Relaxed structures from a DFT study of the Al-terminated θ-CuAl2(110) / 4 atomic planes of Mo2N (fcc metal with ordered N in half of its octahedral holes)(001) / Al-terminated θ-CuAl2(110) junction

They can include metastable forms and reference structures, such as a clean host or a free molecule. Learned potentials proposed many of the starting structures, and made any amorphous part.

The stack (Al108Cu64Mo48N24), relaxed in r2SCAN under constraints:
244
Lattice="8.4075 0 0 -4.0576 12.3785 0 0 0 44" pbc="T T F"
Al 2.875 1.364 6.5
Al 7.108 3.839 6.5
Al 2.934 6.315 6.5
Al -1.241 8.791 6.5
Al 2.992 11.266 6.5
Cu 7.079 1.364 7.245
Cu 2.904 3.839 7.245
Cu -1.27 6.315 7.245
Cu 2.963 8.791 7.245
Cu -1.212 11.266 7.245
Cu 0.759 0.126 7.252
Cu 4.992 2.601 7.252
Cu 0.817 5.077 7.252
Cu 5.05 7.553 7.252
Cu 0.876 10.028 7.252
Al 4.963 0.126 7.996
Al 0.788 2.601 7.996
Al 5.021 5.077 7.996
Al 0.846 7.553 7.996
Al 5.079 10.028 7.996
Al 7.722 0.07 9.35
Al 2.203 0.181 9.35
Al 3.547 2.546 9.35
Al 6.436 2.657 9.35
Al -0.627 5.022 9.35
Al 2.262 5.132 9.35
Al 3.606 7.497 9.35
Al -1.913 7.608 9.35
Al -0.569 9.973 9.35
Al 2.32 10.084 9.35
Al 4.963 0.126 10.704
Al 0.788 2.601 10.704
Al 5.021 5.077 10.704
Al 0.846 7.553 10.704
Al 5.079 10.028 10.704
Cu 4.998 2.608 11.417
Cu -1.272 6.317 11.436
Cu 2.963 8.792 11.424
Cu 0.866 10.016 11.42
Cu 0.759 0.137 11.509
Cu 7.078 1.371 11.469
Cu 2.903 3.835 11.457
Cu 0.802 5.033 11.474
Cu 5.066 7.591 11.452
Cu -1.213 11.258 11.45
Al 2.938 6.319 12.049
Al 2.905 1.375 12.082
Al 2.969 11.248 12.074
Al 7.081 3.829 12.205
Al -1.225 8.799 12.223
Al 5.605 6.214 13.474
Al 0.26 6.459 13.45
Al 0.258 11.347 13.529
Al 5.642 1.313 13.585
Al 0.056 1.359 13.617
Al 4.323 3.845 13.611
Al 1.558 8.825 13.591
Al 4.372 8.773 13.602
Al -2.64 11.217 13.551
Al 1.479 3.897 13.654
Al 2.891 1.543 14.687
Al 2.922 6.351 14.674
Al 2.975 11.127 14.674
Al 7.074 3.702 14.875
Al -1.217 8.841 14.873
Cu -1.236 6.197 15.269
Cu -1.213 11.625 15.523
Cu 7.083 0.962 15.708
Cu 2.961 8.631 15.748
Cu 0.79 2.522 15.793
Cu 4.982 2.528 15.811
Cu 2.888 4.149 15.779
Cu -3.294 10.088 15.842
Cu 0.844 10.101 15.851
Al 5.166 7.539 16.255
Al 0.732 7.581 16.365
Al 4.917 0.149 16.65
Al 0.812 0.146 16.679
Al 0.551 4.787 16.795
Al 5.252 4.79 16.803
Cu 2.941 6.412 17.129
Al 2.877 2.245 17.243
Cu 7.104 2.771 17.205
Al -1.23 10.117 17.303
Al 2.998 10.555 17.25
Cu -1.275 6.536 17.533
N 4.97 0.247 18.679
N 0.755 0.25 18.713
N 0.807 4.41 18.841
N 5.017 4.411 18.832
Mo 2.861 0.211 18.943
Mo 7.07 0.263 18.92
Mo 0.771 2.344 18.926
Mo 5.003 2.344 18.91
Mo 2.911 4.43 19.032
N 0.869 8.5 19.031
N 5.06 8.5 19.039
Mo -3.332 10.525 19.022
Mo 0.897 10.522 19.007
Mo 0.866 6.475 19.112
Mo 5.011 6.479 19.117
Mo 2.965 8.467 19.126
Mo -1.291 4.449 19.165
Mo -1.241 8.47 19.261
Mo 2.888 2.273 20.697
Mo 7.089 2.296 20.737
Mo 0.755 0.245 20.822
Mo 4.973 0.252 20.802
Mo -1.215 10.603 20.825
Mo 2.985 10.612 20.797
Mo 4.983 4.402 20.946
Mo -1.267 6.423 20.945
Mo 2.937 6.429 20.916
N 0.789 2.316 21.036
N 4.985 2.318 21.037
Mo 0.845 4.404 20.952
Mo 0.896 8.512 21.099
Mo 5.028 8.5 21.106
N -3.324 10.583 21.16
N 0.891 10.591 21.165
N 0.838 6.446 21.251
N 5.035 6.438 21.268
N 2.893 2.34 22.833
N 7.089 2.331 22.85
N -1.213 10.573 22.941
N 2.979 10.564 22.937
Mo 2.9 0.277 22.995
Mo 7.032 0.265 23.002
Mo -1.325 4.373 23.149
N -1.268 6.461 23.066
N 2.942 6.459 23.064
Mo 4.99 2.348 23.185
Mo 0.787 2.354 23.157
Mo 2.945 4.375 23.156
Mo -1.235 8.532 23.28
Mo 2.955 8.525 23.299
Mo 0.885 10.544 23.304
Mo -3.322 10.552 23.277
Mo 0.839 6.48 23.364
Mo 5.04 6.504 23.404
Mo 0.761 0.307 24.84
Mo 0.811 4.328 24.936
Mo 4.963 0.31 24.975
Mo 2.917 2.298 24.984
Mo 7.062 2.302 24.99
N 2.867 0.277 25.062
N 7.058 0.277 25.07
Mo 5.016 4.347 25.069
Mo -1.205 10.63 25.079
Mo 2.973 10.633 25.094
Mo -1.251 6.432 25.175
Mo 2.925 6.432 25.191
Mo 0.858 8.514 25.181
Mo 5.067 8.567 25.159
N -1.287 4.367 25.26
N 2.91 4.365 25.27
N -1.235 8.527 25.388
N 2.958 8.53 25.422
Cu 0.796 2.24 26.569
Al -3.308 11.039 26.799
Cu 0.824 6.006 26.897
Al 5.05 6.531 26.858
Al 0.872 10.6 26.851
Cu 4.987 2.365 26.972
Al -1.031 3.99 27.307
Al 2.676 3.987 27.298
Al -1.291 8.631 27.423
Al 3.01 8.628 27.452
Al 7.196 1.195 27.736
Al 2.762 1.238 27.846
Cu 5.039 4.627 28.322
Cu 2.945 6.248 28.29
Cu -1.269 6.254 28.308
Cu -1.243 11.067 28.259
Cu 3.026 11.054 28.25
Cu 4.967 0.146 28.354
Cu 0.844 7.814 28.393
Cu 5.083 9.53 28.578
Cu 0.756 2.58 28.832
Al 0.854 5.074 29.227
Al -3.32 12.314 29.228
Al 5.007 2.425 29.427
Al 5.036 7.234 29.415
Al 0.896 10.028 29.427
Al 6.449 4.879 30.447
Al 3.556 0.004 30.499
Al 3.605 4.932 30.491
Al -0.536 7.417 30.485
Al 2.286 7.464 30.516
Al -1.898 9.938 30.55
Al 2.313 12.33 30.51
Al 2.323 2.563 30.627
Al 3.612 9.808 30.572
Al -0.739 2.318 30.651
Al 0.848 4.948 31.897
Al -3.311 12.356 31.878
Al 5.023 7.402 32.02
Al 0.901 9.906 32.028
Al 4.99 2.457 32.052
Cu 2.862 1.186 32.649
Cu 7.126 3.744 32.628
Cu 5.025 4.941 32.645
Cu 0.85 7.406 32.633
Cu -1.238 8.639 32.593
Cu 0.792 2.459 32.665
Cu 2.93 6.168 32.684
Cu 5.084 9.897 32.651
Cu 3.005 11.139 32.681
Cu 0.908 12.363 32.678
Al 7.082 1.224 33.397
Al 2.907 3.699 33.397
Al -1.267 6.175 33.397
Al 2.966 8.651 33.397
Al -1.209 11.127 33.397
Al 1.434 1.168 34.752
Al 4.322 1.279 34.752
Al 5.667 3.644 34.752
Al 0.148 3.755 34.752
Al 1.492 6.12 34.752
Al 4.381 6.23 34.752
Al -2.682 8.596 34.752
Al 0.206 8.706 34.752
Al 1.551 11.071 34.752
Al 4.439 11.182 34.752
Al 7.082 1.224 36.106
Al 2.907 3.699 36.106
Al -1.267 6.175 36.106
Al 2.966 8.651 36.106
Al -1.209 11.127 36.106
Cu 2.878 1.224 36.85
Cu 7.111 3.699 36.85
Cu 2.937 6.175 36.85
Cu -1.238 8.651 36.85
Cu 2.995 11.127 36.85
Cu 0.791 2.462 36.857
Cu 5.024 4.937 36.857
Cu 0.849 7.413 36.857
Cu 5.082 9.889 36.857
Cu 0.908 12.364 36.857
Al 4.995 2.462 37.602
Al 0.82 4.937 37.602
Al 5.053 7.413 37.602
Al 0.878 9.889 37.602
Al -3.296 12.364 37.602

The stack (Al108Cu64Mo48N24), relaxed in r2SCAN under constraints:
244
Lattice="8.4075 0 0 -4.0576 12.3785 0 0 0 44" pbc="T T F"
Al 1.34 1.167 6.5
Al 5.573 3.643 6.5
Al 1.398 6.118 6.5
Al -2.776 8.594 6.5
Al 1.457 11.07 6.5
Cu 5.544 1.167 7.245
Cu 1.369 3.643 7.245
Cu 5.602 6.118 7.245
Cu 1.427 8.594 7.245
Cu -2.747 11.07 7.245
Cu 3.456 2.405 7.252
Cu -0.718 4.881 7.252
Cu 3.515 7.356 7.252
Cu -0.66 9.832 7.252
Cu 3.573 12.308 7.252
Al -0.748 2.405 7.996
Al 3.486 4.881 7.996
Al -0.689 7.356 7.996
Al 3.544 9.832 7.996
Al -0.631 12.308 7.996
Al 2.012 2.349 9.35
Al 4.901 2.46 9.35
Al 6.245 4.825 9.35
Al 0.726 4.936 9.35
Al 2.07 7.301 9.35
Al 4.959 7.412 9.35
Al -2.104 9.777 9.35
Al 0.785 9.887 9.35
Al 2.129 12.252 9.35
Al -3.39 12.363 9.35
Al -0.748 2.405 10.704
Al 3.486 4.881 10.704
Al -0.689 7.356 10.704
Al 3.544 9.832 10.704
Al -0.631 12.308 10.704
Cu 3.466 2.417 11.42
Cu 1.369 3.641 11.424
Cu 5.604 6.116 11.436
Cu -0.666 9.825 11.417
Cu 5.545 1.175 11.45
Cu -0.734 4.842 11.452
Cu 3.53 7.4 11.474
Cu 1.428 8.598 11.457
Cu -2.747 11.063 11.469
Cu 3.573 12.296 11.509
Al 1.394 6.114 12.049
Al 1.363 1.185 12.074
Al 1.427 11.059 12.081
Al 5.558 3.634 12.224
Al -2.748 8.605 12.205
Al 4.072 1.086 13.529
Al 4.071 5.974 13.45
Al -1.274 6.219 13.474
Al 6.97 1.216 13.552
Al 2.773 3.607 13.592
Al -0.041 3.66 13.601
Al 0.008 8.588 13.61
Al -1.312 11.12 13.585
Al 4.274 11.073 13.616
Al 2.852 8.535 13.655
Al 1.355 1.306 14.675
Al 1.408 6.082 14.674
Al 1.438 10.89 14.686
Al 5.547 3.592 14.874
Al -2.744 8.731 14.875
Cu 5.567 6.237 15.269
Cu 5.543 0.808 15.523
Cu 1.369 3.802 15.748
Cu -2.753 11.471 15.708
Cu 7.624 2.345 15.843
Cu 1.442 8.284 15.779
Cu -0.652 9.905 15.811
Cu 3.54 9.911 15.793
Cu 3.486 2.332 15.851
Al -0.836 4.894 16.255
Al 3.598 4.851 16.366
Al -0.587 12.284 16.65
Al 3.519 12.287 16.679
Al -0.921 7.643 16.802
Al 3.779 7.646 16.795
Cu 1.389 6.021 17.129
Cu -2.774 9.663 17.205
Al 1.453 10.188 17.243
Al 1.332 1.878 17.251
Al 5.559 2.316 17.303
Cu 5.605 5.897 17.532
N -0.64 12.186 18.679
N 3.574 12.183 18.714
N -0.688 8.022 18.831
N 3.523 8.023 18.841
Mo -0.673 10.089 18.91
Mo 3.558 10.089 18.926
Mo -2.74 12.17 18.92
Mo 1.469 12.223 18.943
Mo 3.433 1.911 19.007
Mo 7.662 1.908 19.022
N -0.731 3.933 19.039
N 3.46 3.933 19.032
Mo 1.418 8.004 19.032
Mo 1.365 3.967 19.126
Mo -0.681 5.955 19.117
Mo 3.464 5.959 19.112
Mo 5.62 7.985 19.165
Mo 5.571 3.964 19.262
Mo -2.759 10.137 20.737
Mo 1.442 10.16 20.698
Mo 1.345 1.822 20.797
Mo 5.545 1.83 20.825
Mo -0.643 12.182 20.802
Mo 3.574 12.189 20.822
Mo 1.392 6.004 20.916
Mo 5.597 6.01 20.945
Mo -0.653 8.032 20.945
Mo 3.484 8.03 20.952
N -0.656 10.115 21.037
N 3.541 10.117 21.036
Mo -0.698 3.934 21.107
Mo 3.434 3.921 21.1
N 3.439 1.842 21.165
N 7.654 1.851 21.161
N -0.705 5.996 21.268
N 3.491 5.988 21.251
N 1.437 10.094 22.834
N 1.35 1.87 22.937
N 5.543 1.861 22.941
N -2.76 10.103 22.85
Mo -2.703 12.169 23.002
Mo 1.43 12.157 22.995
N 1.387 5.975 23.064
N 5.598 5.973 23.065
Mo 5.655 8.061 23.149
Mo 1.384 8.058 23.156
Mo -0.661 10.086 23.186
Mo 3.542 10.08 23.157
Mo 3.444 1.89 23.304
Mo 7.652 1.882 23.277
Mo 1.374 3.909 23.299
Mo 5.565 3.902 23.279
Mo -0.71 5.931 23.404
Mo 3.491 5.954 23.364
Mo 3.568 12.127 24.841
Mo 3.519 8.106 24.936
Mo -2.733 10.132 24.99
Mo 1.412 10.136 24.984
Mo -0.633 12.124 24.975
Mo 1.356 1.801 25.094
Mo 5.535 1.804 25.079
Mo -0.687 8.087 25.069
N -2.729 12.157 25.07
N 1.462 12.157 25.062
Mo -0.738 3.868 25.158
Mo 3.472 3.92 25.181
Mo 1.405 6.002 25.191
Mo 5.581 6.002 25.175
N 1.419 8.068 25.27
N 5.616 8.067 25.26
N 1.371 3.905 25.422
N 5.565 3.907 25.388
Cu 3.534 10.193 26.569
Al 7.637 1.398 26.797
Al 3.457 1.835 26.851
Al -0.721 5.903 26.858
Cu 3.506 6.428 26.897
Cu -0.657 10.069 26.973
Al 1.653 8.446 27.299
Al 5.361 8.443 27.307
Al 5.622 3.803 27.423
Al 1.317 3.805 27.451
Al -2.866 11.238 27.737
Al 1.567 11.195 27.847
Cu 1.303 1.379 28.25
Cu 5.572 1.366 28.259
Cu 1.384 6.184 28.29
Cu 5.599 6.179 28.308
Cu -0.71 7.806 28.322
Cu 3.485 4.617 28.391
Cu -0.637 12.288 28.353
Cu -0.754 2.901 28.581
Cu 3.572 9.852 28.832
Al 7.65 0.119 29.227
Al 3.476 7.358 29.227
Al 3.434 2.405 29.428
Al -0.706 5.198 29.414
Al -0.677 10.008 29.427
Al -2.12 7.553 30.447
Al 2.016 0.103 30.51
Al 4.83 0.051 30.499
Al 2.044 4.969 30.516
Al 4.864 5.015 30.484
Al 0.724 7.501 30.491
Al 6.226 2.494 30.551
Al 0.718 2.625 30.573
Al 2.005 9.87 30.627
Al 5.068 10.115 30.651
Al 7.64 0.078 31.878
Al 3.481 7.486 31.897
Al 3.427 2.527 32.028
Al -0.695 5.032 32.02
Al -0.662 9.977 32.053
Cu 5.566 3.794 32.593
Cu 3.479 5.028 32.632
Cu -0.696 7.492 32.645
Cu -2.797 8.69 32.628
Cu 1.466 11.248 32.649
Cu 3.421 0.071 32.678
Cu 1.323 1.295 32.681
Cu -0.755 2.537 32.652
Cu 1.399 6.265 32.684
Cu 3.536 9.974 32.665
Al 5.537 1.307 33.398
Al 1.363 3.783 33.398
Al 5.596 6.259 33.398
Al 1.421 8.734 33.398
Al -2.753 11.21 33.398
Al -0.111 1.252 34.752
Al 2.778 1.362 34.752
Al 4.122 3.728 34.752
Al 7.011 3.838 34.752
Al -0.052 6.203 34.752
Al 2.836 6.314 34.752
Al 4.181 8.679 34.752
Al -1.338 8.79 34.752
Al 0.006 11.155 34.752
Al 2.895 11.265 34.752
Al 5.537 1.307 36.106
Al 1.363 3.783 36.106
Al 5.596 6.259 36.106
Al 1.421 8.734 36.106
Al -2.753 11.21 36.106
Cu 3.421 0.069 36.858
Cu 1.333 1.307 36.85
Cu -0.754 2.545 36.858
Cu 5.566 3.783 36.85
Cu 3.479 5.021 36.858
Cu 1.392 6.259 36.85
Cu -0.695 7.496 36.858
Cu -2.783 8.734 36.85
Cu 3.538 9.972 36.858
Cu 1.45 11.21 36.85
Al 7.624 0.069 37.602
Al 3.45 2.545 37.602
Al -0.725 5.021 37.602
Al 3.508 7.496 37.602
Al -0.666 9.972 37.602

The stack (Al108Cu64Mo48N24), relaxed in r2SCAN under constraints:
244
Lattice="8.4075 0 0 -4.0576 12.3785 0 0 0 44" pbc="T T F"
Al 2.875 1.364 6.5
Al 7.108 3.839 6.5
Al 2.934 6.315 6.5
Al -1.241 8.791 6.5
Al 2.992 11.266 6.5
Cu 7.079 1.364 7.245
Cu 2.904 3.839 7.245
Cu -1.27 6.315 7.245
Cu 2.963 8.791 7.245
Cu -1.212 11.266 7.245
Cu 0.759 0.126 7.252
Cu 4.992 2.601 7.252
Cu 0.817 5.077 7.252
Cu 5.05 7.553 7.252
Cu 0.876 10.028 7.252
Al 4.963 0.126 7.996
Al 0.788 2.601 7.996
Al 5.021 5.077 7.996
Al 0.846 7.553 7.996
Al 5.079 10.028 7.996
Al 7.722 0.07 9.35
Al 2.203 0.181 9.35
Al 3.547 2.546 9.35
Al 6.436 2.657 9.35
Al -0.627 5.022 9.35
Al 2.262 5.132 9.35
Al 3.606 7.497 9.35
Al -1.913 7.608 9.35
Al -0.569 9.973 9.35
Al 2.32 10.084 9.35
Al 4.963 0.126 10.704
Al 0.788 2.601 10.704
Al 5.021 5.077 10.704
Al 0.846 7.553 10.704
Al 5.079 10.028 10.704
Cu 5 2.609 11.419
Cu -1.27 6.318 11.444
Cu 2.962 8.791 11.424
Cu 0.865 10.014 11.422
Cu -1.212 11.257 11.448
Cu 0.76 0.139 11.507
Cu 7.079 1.371 11.473
Cu 2.904 3.835 11.457
Cu 0.803 5.032 11.478
Cu 5.068 7.591 11.454
Al 2.939 6.32 12.048
Al 2.904 1.377 12.08
Al 2.97 11.25 12.066
Al 7.08 3.83 12.207
Al -1.224 8.798 12.24
Al 5.595 6.211 13.475
Al 0.267 6.454 13.458
Al -2.645 11.204 13.541
Al 0.265 11.349 13.523
Al 0.055 1.338 13.628
Al 5.651 1.308 13.593
Al 4.325 3.834 13.616
Al 1.556 8.827 13.597
Al 4.371 8.769 13.605
Al 1.48 3.881 13.655
Al 2.901 1.53 14.686
Al 2.925 6.348 14.671
Al 2.979 11.114 14.664
Al 7.083 3.674 14.876
Al -1.214 8.848 14.899
Cu -1.241 6.172 15.267
Cu -1.213 11.611 15.494
Cu 7.09 0.926 15.735
Cu 0.797 2.507 15.793
Cu 4.988 2.513 15.817
Cu 2.892 4.143 15.78
Cu 2.966 8.643 15.755
Cu -3.289 10.091 15.847
Cu 0.845 10.103 15.859
Al 5.164 7.535 16.237
Al 0.745 7.572 16.339
Al 0.837 0.145 16.715
Al 4.902 0.144 16.677
Al 0.56 4.787 16.765
Al 5.252 4.791 16.769
Cu 2.945 6.421 17.116
Al 2.88 2.237 17.245
Cu 7.114 2.752 17.209
Al 3.006 10.588 17.248
Al -1.229 10.182 17.328
Cu -1.265 6.554 17.523
N 4.975 0.266 18.707
N 0.759 0.264 18.751
N 0.811 4.422 18.816
N 5.022 4.426 18.804
Mo 7.076 0.269 18.942
Mo 0.779 2.365 18.94
Mo 5.012 2.367 18.913
Mo 2.864 0.222 18.973
Mo 2.915 4.434 19.016
N 0.876 8.511 19.033
N 5.065 8.513 19.03
Mo 0.902 10.536 19.021
Mo 0.873 6.482 19.092
Mo 5.013 6.491 19.084
Mo 2.969 8.486 19.123
Mo -3.329 10.537 19.056
Mo -1.285 4.45 19.15
Mo -1.235 8.49 19.254
Mo 2.895 2.306 20.708
Mo 7.096 2.325 20.746
Mo 4.98 0.234 20.82
Mo 2.99 10.611 20.821
Mo 0.755 0.234 20.862
Mo 0.847 4.383 20.935
Mo 4.986 4.384 20.918
Mo -1.262 6.433 20.92
Mo 2.942 6.439 20.887
Mo -1.213 10.6 20.855
N 4.994 2.299 21.042
N 0.796 2.301 21.054
Mo 0.899 8.517 21.102
Mo 5.033 8.526 21.099
N 0.841 6.443 21.228
N 5.042 6.443 21.212
N -3.32 10.59 21.218
N 0.893 10.593 21.187
N 2.89 2.292 22.844
N 7.099 2.294 22.862
Mo 2.883 4.357 23.05
N 2.939 6.45 23.01
N -1.257 6.459 23.026
N -1.217 10.569 22.995
N 2.992 10.566 22.976
Mo 7.109 0.247 23.121
Mo 2.832 0.258 23.134
Mo -1.252 4.359 23.058
Mo 0.792 2.303 23.202
Mo 4.995 2.295 23.168
Mo 0.839 6.468 23.346
Mo 5.046 6.453 23.319
Mo -1.225 8.528 23.299
Mo 2.956 8.521 23.258
Mo 0.885 10.535 23.32
Mo -3.316 10.514 23.366
Mo 4.969 0.294 24.922
Mo 5.02 4.322 24.884
Mo 2.866 2.339 24.996
Mo 7.125 2.333 25.002
Mo 0.818 4.322 25.018
Mo 0.766 0.282 25.051
N -1.277 4.353 25.138
N 2.913 4.354 25.131
Mo -1.249 6.369 25.145
Mo 2.928 6.371 25.118
Mo 5.061 8.458 25.144
Mo 2.975 10.573 25.121
N 2.87 0.261 25.242
N 7.068 0.261 25.232
Mo 0.869 8.504 25.178
Mo -1.201 10.569 25.156
N -1.235 8.482 25.417
N 2.96 8.488 25.373
Cu 4.987 2.348 26.585
Al 5.03 6.027 26.811
Al -3.33 10.497 26.837
Al 0.857 6.452 26.893
Cu 0.905 10.993 26.88
Cu 0.797 2.24 26.986
Al 3.097 0.621 27.276
Al 6.827 0.615 27.283
Al 3.057 8.374 27.415
Al -1.314 8.374 27.451
Al 6.998 3.407 27.772
Al 3.024 3.368 27.871
Cu 0.819 4.477 28.347
Cu -1.298 5.946 28.268
Cu 2.969 5.934 28.284
Cu -1.216 10.746 28.278
Cu 2.995 10.741 28.299
Cu -3.315 12.37 28.333
Cu 0.888 9.157 28.359
Cu 5.052 7.449 28.648
Cu 5.029 2.035 28.851
Al 5.049 4.691 29.23
Al 0.876 11.912 29.214
Al 0.78 2.192 29.439
Al 5.1 9.767 29.398
Al 0.831 6.974 29.463
Al 2.226 4.601 30.502
Al -0.583 4.669 30.518
Al -0.547 9.537 30.509
Al 2.261 9.565 30.473
Al -1.878 12.056 30.49
Al 3.683 12.102 30.456
Al 3.454 2.052 30.639
Al 3.611 7.041 30.585
Al -1.869 7.193 30.601
Al 6.535 2.3 30.66
Al 5.048 4.642 31.885
Al 0.888 12.052 31.89
Al 5.118 9.605 32.011
Al 0.8 2.165 32.063
Al 0.833 7.098 32.056
Cu 7.072 0.875 32.635
Cu 2.973 8.37 32.604
Cu 0.884 9.599 32.638
Cu 4.998 2.16 32.67
Cu 2.93 3.436 32.659
Cu 0.826 4.637 32.686
Cu -1.273 5.859 32.695
Cu 5.057 7.107 32.664
Cu -1.196 10.833 32.688
Cu -3.291 12.058 32.656
Al 2.884 0.923 33.407
Al 7.117 3.398 33.407
Al 2.942 5.874 33.407
Al -1.232 8.35 33.407
Al 3.001 10.825 33.407
Al 5.643 0.867 34.761
Al 0.124 0.978 34.761
Al 1.469 3.343 34.761
Al 4.357 3.454 34.761
Al 5.702 5.819 34.761
Al 0.183 5.929 34.761
Al 1.527 8.294 34.761
Al 4.416 8.405 34.761
Al -2.647 10.77 34.761
Al 0.241 10.881 34.761
Al 2.884 0.923 36.115
Al 7.117 3.398 36.115
Al 2.942 5.874 36.115
Al -1.232 8.35 36.115
Al 3.001 10.825 36.115
Cu 7.087 0.923 36.859
Cu 5 2.16 36.867
Cu 2.913 3.398 36.859
Cu 0.826 4.636 36.867
Cu -1.262 5.874 36.859
Cu 5.059 7.112 36.867
Cu 2.971 8.35 36.859
Cu 0.884 9.588 36.867
Cu -1.203 10.825 36.859
Cu -3.29 12.063 36.867
Al 0.796 2.16 37.611
Al 5.029 4.636 37.611
Al 0.855 7.112 37.611
Al 5.088 9.588 37.611
Al 0.913 12.063 37.611
